Relaxed surfaces of Sc20O19 (I4/m)

Miller indices refer to the conventional cell with roughly a = 10.0 Å, c = 9.0 Å. A slab's termination, or an adsorbate's site, needn't be the most stable one. Unless it was free, the lattice is the bulk crystal's, which may come from another functional.

A (001) slab with N added as an adsorbate (1 N, 38 O and 40 Sc atoms), relaxed in RPBE with the first 39 atoms held:
79
Lattice="10.1073 0 0 0 10.1073 0 0 0 21.7063" pbc="T T F"
O 8.047 1.023 6.11
O 1.023 2.06 6.11
O 9.084 8.047 6.11
O 2.06 9.084 6.11
O 5.054 0 6.224
O 4.038 3.022 6.2
O 7.085 4.038 6.2
O 0 5.054 6.224
O 3.022 6.069 6.2
O 6.069 7.085 6.2
Sc 0 0 6.283
Sc 2.962 0.998 6.329
Sc 6.07 2.026 6.31
Sc 9.109 2.962 6.329
Sc 2.026 4.037 6.31
Sc 5.054 5.054 6.3
Sc 8.081 6.07 6.31
Sc 0.998 7.146 6.329
Sc 4.037 8.081 6.31
Sc 7.146 9.109 6.329
Sc 5.054 0 8.49
O 3.086 1.017 8.49
Sc 8.108 1.017 8.49
Sc 1.017 2 8.49
O 6.042 2.016 8.49
Sc 4.022 3.052 8.49
O 9.09 3.086 8.49
Sc 7.056 4.022 8.49
O 2.016 4.066 8.49
Sc 0 5.054 8.49
O 5.054 5.054 8.49
O 8.091 6.042 8.49
Sc 3.052 6.085 8.49
O 1.017 7.021 8.49
Sc 6.085 7.056 8.49
O 4.066 8.091 8.49
Sc 9.09 8.108 8.49
Sc 2 9.09 8.49
O 7.021 9.09 8.49
Sc 2.984 0.993 10.742
Sc 9.115 2.984 10.742
Sc 0.993 7.123 10.742
Sc 7.123 9.115 10.742
Sc 0 0 10.83
O 5.054 0 10.778
O 8.051 1.027 10.786
Sc 6.06 2.042 10.761
O 1.027 2.057 10.786
O 4.033 3.001 10.765
Sc 2.042 4.048 10.761
O 7.106 4.033 10.765
O 0 5.054 10.778
Sc 5.054 5.054 10.805
O 3.001 6.075 10.765
Sc 8.065 6.06 10.761
O 6.075 7.106 10.765
Sc 4.048 8.065 10.761
O 9.08 8.051 10.786
O 2.057 9.08 10.786
Sc 5.054 0 12.94
Sc 0 5.054 12.94
O 3.047 0.991 13.037
Sc 8.122 1.009 12.95
Sc 1.009 1.986 12.95
O 6.059 2.003 13.044
O 9.116 3.047 13.037
Sc 4.07 3.109 12.956
O 2.003 4.048 13.044
Sc 6.999 4.07 12.956
Sc 3.109 6.037 12.956
O 8.104 6.059 13.044
Sc 6.037 6.999 12.956
O 0.991 7.06 13.037
O 4.048 8.104 13.044
Sc 9.098 8.122 12.95
Sc 1.986 9.098 12.95
O 7.06 9.116 13.037
N 5.054 5.054 13.114
O 0 0 13.164

A (001) slab with Sc10O8 beyond the crystal's formula (65 O and 70 Sc atoms), relaxed in r2SCAN:
135
Lattice="9.9536 0 0 0 9.9536 0 0 0 28.3117" pbc="T T F"
Sc 0 0 7.445
O 7.919 1.014 7.388
O 1.014 2.035 7.388
O 3.962 2.934 7.371
O 7.02 3.962 7.371
Sc 4.977 4.977 7.45
O 2.934 5.991 7.371
O 5.991 7.02 7.371
O 8.939 7.919 7.388
O 2.035 8.939 7.388
O 4.977 0 7.522
O 0 4.977 7.522
Sc 2.926 0.982 7.557
Sc 5.96 2.057 7.556
Sc 8.971 2.926 7.557
Sc 2.057 3.993 7.556
Sc 7.897 5.96 7.556
Sc 0.982 7.027 7.557
Sc 3.993 7.897 7.556
Sc 7.027 8.971 7.557
Sc 4.977 0 9.707
O 3.043 0.999 9.693
Sc 8.015 0.997 9.693
Sc 0.997 1.939 9.693
O 5.977 1.933 9.705
Sc 3.982 3.035 9.674
O 8.955 3.043 9.693
O 1.933 3.976 9.705
Sc 6.918 3.982 9.674
Sc 0 4.977 9.707
Sc 3.035 5.972 9.674
O 8.02 5.977 9.705
O 0.999 6.911 9.693
Sc 5.972 6.918 9.674
O 3.976 8.02 9.705
Sc 8.956 8.015 9.693
Sc 1.939 8.956 9.693
O 6.911 8.955 9.693
Sc 0 0 11.936
O 4.977 0 11.947
Sc 2.93 0.975 11.884
Sc 5.948 2.075 11.911
O 3.949 2.899 11.931
Sc 8.979 2.93 11.884
O 7.055 3.949 11.931
Sc 2.075 4.006 11.911
O 0 4.977 11.947
Sc 4.977 4.977 11.949
Sc 7.879 5.948 11.911
O 2.899 6.005 11.931
Sc 0.975 7.024 11.884
O 6.005 7.055 11.931
Sc 4.006 7.879 11.911
Sc 7.024 8.979 11.884
O 7.9 1.024 11.974
O 1.024 2.054 11.974
O 8.93 7.9 11.974
O 2.054 8.93 11.974
O 0 0 14.156
Sc 4.977 0 14.156
O 2.993 0.973 14.156
Sc 7.986 1.013 14.156
O 5.981 1.941 14.156
Sc 1.013 1.968 14.156
Sc 3.984 3.015 14.156
O 8.98 2.993 14.156
O 1.941 3.973 14.156
Sc 6.939 3.984 14.156
Sc 0 4.977 14.156
Sc 3.015 5.969 14.156
O 8.013 5.981 14.156
Sc 5.969 6.939 14.156
O 0.973 6.961 14.156
O 3.973 8.013 14.156
Sc 8.94 7.986 14.156
Sc 1.968 8.94 14.156
O 6.961 8.98 14.156
O 7.9 1.024 16.338
O 1.024 2.054 16.338
O 8.93 7.9 16.338
O 2.054 8.93 16.338
Sc 0 0 16.375
O 4.977 0 16.364
Sc 2.93 0.975 16.427
Sc 5.948 2.075 16.4
O 3.949 2.899 16.38
Sc 8.979 2.93 16.427
O 7.055 3.949 16.38
Sc 2.075 4.006 16.4
O 0 4.977 16.364
Sc 4.977 4.977 16.363
Sc 7.879 5.948 16.4
O 2.899 6.005 16.38
Sc 0.975 7.024 16.427
O 6.005 7.055 16.38
Sc 4.006 7.879 16.4
Sc 7.024 8.979 16.427
Sc 4.977 0 18.605
O 3.043 0.999 18.619
Sc 8.015 0.997 18.619
Sc 0.997 1.939 18.619
O 5.977 1.933 18.607
Sc 3.982 3.035 18.637
O 8.955 3.043 18.619
O 1.933 3.976 18.607
Sc 6.918 3.982 18.637
Sc 0 4.977 18.605
Sc 3.035 5.972 18.637
O 8.02 5.977 18.607
O 0.999 6.911 18.619
Sc 5.972 6.918 18.637
O 3.976 8.02 18.607
Sc 8.956 8.015 18.619
Sc 1.939 8.956 18.619
O 6.911 8.955 18.619
O 4.977 0 20.79
Sc 2.926 0.982 20.755
Sc 5.96 2.057 20.755
Sc 8.971 2.926 20.755
Sc 2.057 3.993 20.755
O 0 4.977 20.79
Sc 7.897 5.96 20.755
Sc 0.982 7.027 20.755
Sc 3.993 7.897 20.755
Sc 7.027 8.971 20.755
Sc 0 0 20.866
O 7.919 1.014 20.924
O 1.014 2.035 20.924
O 3.962 2.934 20.941
O 7.02 3.962 20.941
Sc 4.977 4.977 20.862
O 2.934 5.991 20.941
O 5.991 7.02 20.941
O 8.939 7.919 20.924
O 2.035 8.939 20.924

A (001) slab with Sc10O6 beyond the crystal's formula (63 O and 70 Sc atoms), relaxed in r2SCAN:
133
Lattice="9.9536 0 0 0 9.9536 0 0 0 28.3117" pbc="T T F"
O 7.955 1.017 7.362
O 0.988 2.035 7.366
O 3.957 2.977 7.358
O 7.018 3.993 7.361
O 2.936 5.961 7.361
O 5.996 6.977 7.358
O 8.965 7.919 7.366
O 1.998 8.936 7.362
Sc 0 0 7.473
Sc 2.919 0.996 7.527
Sc 5.976 2.063 7.527
O 0 4.977 7.476
Sc 4.977 4.977 7.499
Sc 3.978 7.89 7.527
Sc 7.035 8.958 7.527
Sc 8.954 2.939 7.577
Sc 2.038 3.976 7.578
Sc 7.915 5.978 7.578
Sc 0.999 7.014 7.577
Sc 7.96 1.011 9.645
Sc 3.968 2.971 9.634
Sc 5.986 6.982 9.634
Sc 1.994 8.943 9.645
Sc 4.977 0 9.677
O 2.999 0.985 9.741
Sc 1.007 1.954 9.664
O 8.969 3.022 9.727
O 1.95 3.983 9.732
Sc 6.942 3.963 9.652
Sc 0 4.977 9.688
Sc 3.012 5.991 9.652
O 8.004 5.97 9.732
O 0.985 6.932 9.727
Sc 8.947 8 9.664
O 6.955 8.968 9.741
O 5.97 1.969 9.753
O 3.983 7.985 9.753
O 4.977 0 11.932
Sc 2.95 0.981 11.916
O 7.914 1.019 11.942
O 1.012 2.029 11.94
Sc 5.953 2.061 11.94
O 3.955 2.915 11.898
Sc 8.966 2.953 11.915
Sc 2.056 3.991 11.938
O 7.031 3.965 11.901
O 0 4.977 11.929
O 2.922 5.989 11.901
Sc 7.898 5.962 11.938
Sc 0.988 7.001 11.915
O 5.998 7.038 11.898
Sc 4.001 7.892 11.94
O 8.942 7.925 11.94
O 2.04 8.934 11.942
Sc 7.003 8.973 11.916
Sc 0 0 11.969
Sc 4.977 4.977 11.956
O 0 0 14.156
Sc 4.977 0 14.156
O 2.994 0.973 14.156
Sc 7.99 1.013 14.156
O 5.983 1.937 14.156
Sc 1.01 1.967 14.156
Sc 3.985 3.014 14.156
O 8.975 2.995 14.156
O 1.939 3.971 14.156
Sc 6.936 3.991 14.156
Sc 0 4.977 14.156
Sc 3.018 5.963 14.156
O 8.015 5.983 14.156
Sc 5.969 6.94 14.156
O 0.978 6.958 14.156
O 3.971 8.017 14.156
Sc 8.943 7.987 14.156
Sc 1.964 8.941 14.156
O 6.96 8.98 14.156
Sc 0 0 16.343
O 4.977 0 16.379
Sc 2.95 0.981 16.395
O 7.914 1.019 16.37
O 1.012 2.029 16.371
Sc 5.953 2.061 16.372
O 3.955 2.915 16.413
Sc 8.966 2.953 16.397
Sc 2.056 3.991 16.373
O 7.031 3.965 16.411
O 0 4.977 16.382
Sc 4.977 4.977 16.356
O 2.922 5.989 16.411
Sc 7.898 5.962 16.373
Sc 0.988 7.001 16.397
O 5.998 7.038 16.413
Sc 4.001 7.892 16.372
O 8.942 7.925 16.371
O 2.04 8.934 16.37
Sc 7.003 8.973 16.395
Sc 4.977 0 18.635
O 2.999 0.985 18.571
Sc 1.007 1.954 18.647
O 5.97 1.969 18.559
O 8.969 3.022 18.585
O 1.95 3.983 18.579
Sc 0 4.977 18.624
O 8.004 5.97 18.579
O 0.985 6.932 18.585
O 3.983 7.985 18.559
Sc 8.947 8 18.647
O 6.955 8.968 18.571
Sc 7.96 1.011 18.667
Sc 3.968 2.971 18.678
Sc 6.942 3.963 18.66
Sc 3.012 5.991 18.66
Sc 5.986 6.982 18.678
Sc 1.994 8.943 18.667
Sc 8.954 2.939 20.734
Sc 2.038 3.976 20.734
Sc 7.915 5.978 20.734
Sc 0.999 7.014 20.734
Sc 0 0 20.839
Sc 2.919 0.996 20.785
Sc 5.976 2.063 20.785
O 0 4.977 20.835
Sc 4.977 4.977 20.813
Sc 3.978 7.89 20.785
Sc 7.035 8.958 20.785
O 7.955 1.017 20.95
O 0.988 2.035 20.946
O 8.965 7.919 20.946
O 1.998 8.936 20.95
O 3.957 2.977 20.954
O 7.018 3.993 20.951
O 2.936 5.961 20.951
O 5.996 6.977 20.954

A (001) slab with Sc20O18 beyond the crystal's formula (94 O and 100 Sc atoms), relaxed in r2SCAN:
194
Lattice="9.9536 0 0 0 19.9071 0 0 0 23.8639" pbc="T T F"
O 7.918 0.994 7.345
O 1.003 2.032 7.332
O 8.952 7.92 7.334
O 2.032 8.961 7.334
O 7.918 10.961 7.35
O 3.977 12.894 7.349
O 2.97 5.96 7.447
O 5.969 6.987 7.447
O 1.001 11.993 7.357
O 7.011 13.922 7.36
O 2.941 15.939 7.364
O 5.979 16.962 7.351
O 8.955 17.865 7.355
O 2.037 18.894 7.359
O 4.971 0.001 7.482
Sc 9.952 0.014 7.483
O 3.985 2.971 7.467
Sc 1.981 3.967 7.549
O 6.979 3.984 7.451
Sc 4.98 4.984 7.525
O 9.952 4.981 7.46
Sc 0 9.94 7.475
O 4.984 9.952 7.471
O 0.002 14.929 7.487
Sc 4.976 14.927 7.494
Sc 2.91 0.985 7.572
Sc 5.988 1.994 7.552
Sc 8.967 2.926 7.571
Sc 7.966 5.981 7.555
Sc 0.991 7.029 7.574
Sc 3.962 7.958 7.562
Sc 7.037 8.966 7.579
Sc 2.938 10.945 7.579
Sc 5.965 11.989 7.574
Sc 8.965 12.883 7.581
Sc 2.052 13.938 7.582
Sc 7.904 15.921 7.581
Sc 0.987 16.977 7.577
Sc 3.994 17.869 7.574
Sc 7.021 18.91 7.574
Sc 0.992 1.965 9.649
Sc 8.963 7.997 9.649
O 3.053 1 9.744
Sc 7.991 1.007 9.655
O 5.938 1.984 9.734
Sc 3.947 3.004 9.678
O 8.946 3.047 9.747
O 1.984 4.012 9.734
Sc 6.946 3.962 9.676
Sc 0 4.971 9.671
O 4.969 4.966 9.679
Sc 3.01 6.01 9.673
O 7.98 5.953 9.737
O 0.994 6.907 9.745
Sc 5.995 6.938 9.672
O 4.014 7.981 9.743
Sc 1.959 8.945 9.651
O 6.91 8.954 9.743
Sc 4.967 9.961 9.672
O 3.026 10.94 9.742
Sc 7.998 10.947 9.651
Sc 1.015 11.914 9.657
O 5.974 11.888 9.739
Sc 3.968 12.967 9.656
O 8.973 12.977 9.741
O 1.935 13.941 9.744
Sc 6.94 13.916 9.654
Sc 0 14.931 9.677
Sc 3.016 15.931 9.656
O 8.013 15.911 9.748
O 0.991 16.876 9.738
Sc 5.992 16.9 9.652
Sc 8.937 17.94 9.654
O 3.982 17.964 9.74
Sc 1.96 18.915 9.654
O 6.922 18.922 9.742
Sc 4.986 19.897 9.677
O 4.973 0 11.934
Sc 9.952 0.014 11.924
Sc 2.91 0.976 11.934
O 7.9 1.018 11.936
Sc 5.963 2.03 11.945
O 1.019 2.056 11.931
O 3.962 2.947 11.916
Sc 8.978 2.921 11.935
Sc 2.022 3.992 11.944
O 7.005 3.96 11.92
Sc 4.975 4.991 11.877
O 9.95 4.977 11.934
O 2.941 5.982 11.915
Sc 7.918 5.955 11.944
Sc 0.987 7.016 11.917
O 5.992 7.016 11.915
Sc 3.99 7.914 11.947
O 8.938 7.914 11.949
O 2.035 8.949 11.949
Sc 7.013 8.975 11.92
O 4.98 9.953 11.93
Sc 2.954 10.938 11.92
O 7.925 10.97 11.944
O 1.014 11.983 11.948
Sc 5.953 12.009 11.929
O 3.957 12.875 11.933
Sc 8.968 12.9 11.919
O 7.031 13.912 11.928
Sc 2.067 13.954 11.93
O 0.004 14.93 11.93
Sc 4.978 14.916 11.94
Sc 7.904 15.913 11.935
O 2.93 15.961 11.933
Sc 0.976 16.976 11.931
O 5.997 16.977 11.93
Sc 4 17.862 11.933
O 8.933 17.86 11.934
O 2.047 18.877 11.931
Sc 7.027 18.925 11.929
Sc 0.002 9.939 11.987
O 3.042 0.99 14.12
O 5.957 1.954 14.122
O 8.956 3.043 14.125
O 1.951 3.991 14.121
O 8.02 5.976 14.121
O 0.962 6.95 14.121
O 3.983 8.023 14.119
O 6.951 8.978 14.127
O 2.993 10.919 14.129
O 5.984 11.884 14.117
O 8.993 12.946 14.13
O 1.924 13.931 14.12
O 8.009 15.915 14.122
O 0.995 16.874 14.124
O 3.986 17.962 14.126
O 6.918 18.927 14.116
Sc 4.977 -0.001 14.187
Sc 7.99 1.014 14.21
Sc 1.009 1.964 14.208
Sc 3.962 3.017 14.207
Sc 6.932 3.984 14.213
Sc 0.01 4.97 14.192
Sc 3.018 5.986 14.213
Sc 5.967 6.933 14.215
Sc 8.935 7.993 14.192
Sc 1.967 8.92 14.191
O 0.008 9.965 14.185
Sc 4.977 9.96 14.193
Sc 7.984 10.969 14.188
Sc 1.029 11.926 14.186
Sc 3.985 12.965 14.215
Sc 6.939 13.923 14.209
Sc 9.944 14.94 14.187
Sc 3.017 15.922 14.21
Sc 5.993 16.898 14.21
Sc 8.938 17.938 14.211
Sc 1.96 18.906 14.208
Sc 2.925 0.992 16.282
Sc 5.965 2.048 16.283
Sc 8.965 2.941 16.29
Sc 2.039 3.986 16.285
Sc 7.894 5.964 16.285
Sc 1.015 6.972 16.302
Sc 3.986 7.901 16.29
Sc 6.965 8.949 16.309
Sc 9.95 9.946 16.339
Sc 2.996 10.964 16.315
Sc 5.963 12.004 16.292
Sc 8.942 12.936 16.312
Sc 2.066 13.945 16.292
Sc 7.909 15.928 16.29
Sc 0.983 16.969 16.29
Sc 3.99 17.86 16.286
Sc 7.026 18.916 16.283
Sc 0 0.003 16.37
O 4.975 0.002 16.377
Sc 4.976 4.99 16.389
O 9.946 4.978 16.392
O 8.962 7.943 16.416
O 2.006 8.97 16.417
O 4.978 9.949 16.404
O 7.951 10.946 16.412
O 0.992 11.96 16.396
O 0.006 14.93 16.382
Sc 4.978 14.917 16.381
O 7.919 1.009 16.504
O 0.999 2.036 16.515
O 3.975 2.937 16.507
O 7.012 3.969 16.514
O 2.944 5.969 16.53
O 5.978 7.01 16.53
O 3.974 12.898 16.532
O 7.012 13.936 16.519
O 2.94 15.944 16.505
O 5.976 16.972 16.509
O 8.952 17.876 16.513
O 2.035 18.898 16.5

A (001) slab with Sc10O4 beyond the crystal's formula (61 O and 70 Sc atoms), relaxed in r2SCAN:
131
Lattice="9.9536 0 0 0 9.9536 0 0 0 28.3117" pbc="T T F"
O 7.953 0.998 7.37
O 0.998 2.001 7.37
O 3.981 2.975 7.371
O 6.979 3.981 7.371
O 2.975 5.972 7.371
O 5.972 6.979 7.371
O 8.955 7.953 7.37
O 2.001 8.955 7.37
Sc 0 0 7.481
Sc 2.929 1.007 7.53
Sc 5.988 2.051 7.53
Sc 8.947 2.929 7.53
Sc 2.051 3.966 7.53
Sc 4.977 4.977 7.51
Sc 7.902 5.988 7.53
Sc 1.007 7.025 7.53
Sc 3.966 7.902 7.53
Sc 7.025 8.947 7.53
Sc 7.957 1.012 9.642
Sc 1.012 1.997 9.642
Sc 3.963 2.967 9.635
Sc 6.987 3.963 9.635
Sc 2.967 5.99 9.635
Sc 5.99 6.987 9.635
Sc 8.942 7.957 9.642
Sc 1.997 8.942 9.642
Sc 4.977 0 9.686
O 2.987 0.986 9.746
O 8.968 2.987 9.746
Sc 0 4.977 9.686
O 0.986 6.967 9.746
O 6.967 8.968 9.746
O 5.972 1.982 9.753
O 1.982 3.982 9.753
O 7.971 5.972 9.753
O 3.982 7.971 9.753
O 4.977 0 11.929
Sc 2.961 0.989 11.926
O 7.929 1.011 11.928
O 1.011 2.024 11.928
Sc 5.963 2.05 11.946
O 3.966 2.929 11.89
Sc 8.965 2.961 11.926
Sc 2.05 3.991 11.946
O 7.025 3.966 11.89
O 0 4.977 11.929
O 2.929 5.987 11.89
Sc 7.903 5.963 11.946
Sc 0.989 6.992 11.926
O 5.987 7.025 11.89
Sc 3.991 7.903 11.946
O 8.943 7.929 11.928
O 2.024 8.943 11.928
Sc 6.992 8.965 11.926
Sc 0 0 11.98
Sc 4.977 4.977 11.963
O 0 0 14.156
Sc 4.977 0 14.156
O 2.993 0.975 14.156
Sc 7.988 1.011 14.156
O 5.983 1.938 14.156
Sc 1.011 1.966 14.156
Sc 3.987 3.01 14.156
O 8.979 2.993 14.156
O 1.938 3.97 14.156
Sc 6.943 3.987 14.156
Sc 0 4.977 14.156
Sc 3.01 5.966 14.156
O 8.016 5.983 14.156
Sc 5.966 6.943 14.156
O 0.975 6.961 14.156
O 3.97 8.016 14.156
Sc 8.943 7.988 14.156
Sc 1.966 8.943 14.156
O 6.961 8.979 14.156
Sc 0 0 16.332
Sc 4.977 4.977 16.348
O 4.977 0 16.383
Sc 2.961 0.989 16.386
O 7.929 1.011 16.384
O 1.011 2.024 16.384
Sc 5.963 2.05 16.366
O 3.966 2.929 16.421
Sc 8.965 2.961 16.386
Sc 2.05 3.991 16.366
O 7.025 3.966 16.421
O 0 4.977 16.383
O 2.929 5.987 16.421
Sc 7.903 5.963 16.366
Sc 0.989 6.992 16.386
O 5.987 7.025 16.421
Sc 3.991 7.903 16.366
O 8.943 7.929 16.384
O 2.024 8.943 16.384
Sc 6.992 8.965 16.386
Sc 4.977 0 18.626
O 2.987 0.986 18.566
O 5.972 1.982 18.559
O 8.968 2.987 18.566
O 1.982 3.982 18.559
Sc 0 4.977 18.626
O 7.971 5.972 18.559
O 0.986 6.967 18.566
O 3.982 7.971 18.559
O 6.967 8.968 18.566
Sc 7.957 1.012 18.67
Sc 1.012 1.997 18.67
Sc 3.963 2.967 18.676
Sc 6.987 3.963 18.676
Sc 2.967 5.99 18.676
Sc 5.99 6.987 18.676
Sc 8.942 7.957 18.67
Sc 1.997 8.942 18.67
Sc 0 0 20.831
Sc 2.929 1.007 20.782
Sc 5.988 2.051 20.782
Sc 8.947 2.929 20.782
Sc 2.051 3.966 20.782
Sc 4.977 4.977 20.802
Sc 7.902 5.988 20.782
Sc 1.007 7.025 20.782
Sc 3.966 7.902 20.782
Sc 7.025 8.947 20.782
O 7.953 0.998 20.942
O 0.998 2.001 20.942
O 3.981 2.975 20.941
O 6.979 3.981 20.941
O 2.975 5.972 20.941
O 5.972 6.979 20.941
O 8.955 7.953 20.942
O 2.001 8.955 20.942

A (001) slab with Sc10O7 beyond the crystal's formula (45 O and 50 Sc atoms), relaxed in r2SCAN:
95
Lattice="9.9536 0 0 0 9.9536 0 0 0 23.7957" pbc="T T F"
O 2.951 0.98 7.31
O 5.987 1.991 7.305
O 3.967 7.962 7.305
O 7.002 8.973 7.31
O 0 0 7.385
O 8.981 2.975 7.371
O 1.959 3.974 7.364
O 7.995 5.98 7.364
O 0.972 6.978 7.371
Sc 4.977 0 7.471
Sc 3.969 2.92 7.512
Sc 6.997 3.961 7.498
Sc 2.956 5.992 7.498
Sc 5.984 7.033 7.512
Sc 7.921 1 7.56
Sc 1.012 1.986 7.551
Sc 0 4.977 7.563
Sc 8.942 7.968 7.551
Sc 2.032 8.953 7.56
Sc 0 0 9.637
Sc 2.984 0.992 9.617
Sc 5.974 2.018 9.592
Sc 8.928 2.981 9.618
Sc 2.014 3.959 9.596
Sc 4.977 4.977 9.621
Sc 7.939 5.994 9.596
Sc 1.026 6.973 9.618
Sc 3.98 7.935 9.592
Sc 6.969 8.962 9.617
O 7.982 1.008 9.706
O 0.969 2.014 9.7
O 3.97 3 9.738
O 6.991 4.007 9.731
O 0 4.977 9.733
O 2.962 5.947 9.731
O 5.983 6.954 9.738
O 8.984 7.939 9.7
O 1.971 8.945 9.706
Sc 4.977 0 11.898
O 2.986 1.009 11.898
Sc 7.908 0.994 11.898
Sc 0.998 2.002 11.898
O 5.961 2.047 11.898
Sc 3.973 2.945 11.898
O 8.947 3.004 11.898
O 2.01 3.99 11.898
Sc 6.974 3.969 11.898
Sc 0 4.977 11.898
O 4.977 4.977 11.898
Sc 2.979 5.984 11.898
O 7.943 5.964 11.898
O 1.007 6.949 11.898
Sc 5.981 7.008 11.898
O 3.992 7.907 11.898
Sc 8.955 7.951 11.898
O 6.968 8.944 11.898
Sc 2.046 8.96 11.898
O 7.982 1.008 14.09
O 0.969 2.014 14.095
O 3.97 3 14.058
O 6.991 4.007 14.065
O 0 4.977 14.063
O 2.962 5.947 14.065
O 5.983 6.954 14.058
O 8.984 7.939 14.095
O 1.971 8.945 14.09
Sc 0 0 14.159
Sc 2.984 0.992 14.179
Sc 5.974 2.018 14.204
Sc 8.928 2.981 14.177
Sc 2.014 3.959 14.199
Sc 4.977 4.977 14.174
Sc 7.939 5.994 14.199
Sc 1.026 6.973 14.177
Sc 3.98 7.935 14.204
Sc 6.969 8.962 14.179
Sc 7.921 1 16.236
Sc 1.012 1.986 16.245
Sc 0 4.977 16.232
Sc 8.942 7.968 16.245
Sc 2.032 8.953 16.236
Sc 4.977 0 16.325
Sc 3.969 2.92 16.283
Sc 6.997 3.961 16.298
Sc 2.956 5.992 16.298
Sc 5.984 7.033 16.283
O 0 0 16.411
O 8.981 2.975 16.424
O 1.959 3.974 16.432
O 7.995 5.98 16.432
O 0.972 6.978 16.424
O 2.951 0.98 16.486
O 5.987 1.991 16.49
O 3.967 7.962 16.49
O 7.002 8.973 16.486

A (001) slab with Sc10O10 beyond the crystal's formula (48 O and 50 Sc atoms), relaxed in r2SCAN:
98
Lattice="9.9536 0 0 0 9.9536 0 0 0 23.8639" pbc="T T F"
O 7.923 1 7.326
O 1 2.031 7.326
O 8.954 7.923 7.326
O 2.031 8.954 7.326
O 3.988 2.969 7.423
O 6.984 3.988 7.423
O 2.969 5.966 7.423
O 5.966 6.984 7.423
Sc 0 0 7.467
O 4.977 0 7.456
O 0 4.977 7.456
Sc 2.926 0.989 7.579
Sc 5.99 1.991 7.568
Sc 8.965 2.926 7.579
Sc 1.991 3.963 7.568
Sc 4.977 4.977 7.559
Sc 7.963 5.99 7.568
Sc 0.989 7.028 7.579
Sc 3.963 7.963 7.568
Sc 7.028 8.965 7.579
Sc 7.99 0.997 9.641
Sc 0.997 1.964 9.641
Sc 8.956 7.99 9.641
Sc 1.964 8.956 9.641
Sc 4.977 0 9.665
Sc 3.952 3.007 9.658
Sc 6.947 3.952 9.658
Sc 0 4.977 9.665
O 4.977 4.977 9.711
Sc 3.007 6.001 9.658
Sc 6.001 6.947 9.658
O 3.035 0.996 9.75
O 5.943 1.978 9.752
O 8.957 3.035 9.75
O 1.978 4.01 9.752
O 7.975 5.943 9.752
O 0.996 6.918 9.75
O 4.01 7.975 9.752
O 6.918 8.957 9.75
O 4.977 0 11.932
Sc 2.949 0.989 11.918
Sc 5.966 2.028 11.946
O 3.969 2.949 11.913
Sc 8.965 2.949 11.918
Sc 2.028 3.988 11.946
O 7.004 3.969 11.913
O 0 4.977 11.932
Sc 4.977 4.977 11.896
O 2.949 5.985 11.913
Sc 7.926 5.966 11.946
Sc 0.989 7.004 11.918
O 5.985 7.004 11.913
Sc 3.988 7.926 11.946
Sc 7.004 8.965 11.918
Sc 0 0 11.968
O 7.926 1.008 11.951
O 1.008 2.028 11.951
O 8.946 7.926 11.951
O 2.028 8.946 11.951
O 2.998 0.967 14.112
O 5.973 1.941 14.114
O 8.987 2.998 14.112
O 1.941 3.98 14.114
O 8.012 5.973 14.114
O 0.967 6.955 14.112
O 3.98 8.012 14.114
O 6.955 8.987 14.112
O 0 0 14.153
Sc 4.977 0 14.199
Sc 7.984 1.025 14.206
Sc 1.025 1.97 14.206
Sc 3.979 3.013 14.223
Sc 6.941 3.979 14.223
Sc 0 4.977 14.199
Sc 3.013 5.974 14.223
Sc 5.974 6.941 14.223
Sc 8.929 7.984 14.206
Sc 1.97 8.929 14.206
Sc 0 0 16.305
Sc 2.986 1.013 16.295
Sc 5.966 2.051 16.284
Sc 8.94 2.986 16.295
Sc 2.051 3.988 16.284
Sc 7.903 5.966 16.284
Sc 1.013 6.967 16.295
Sc 3.988 7.903 16.284
Sc 6.967 8.94 16.295
O 4.977 0 16.408
O 7.946 0.989 16.441
O 0.989 2.007 16.441
O 0 4.977 16.408
Sc 4.977 4.977 16.397
O 8.965 7.946 16.441
O 2.007 8.965 16.441
O 3.977 2.946 16.537
O 7.007 3.977 16.537
O 2.946 5.976 16.537
O 5.976 7.007 16.537
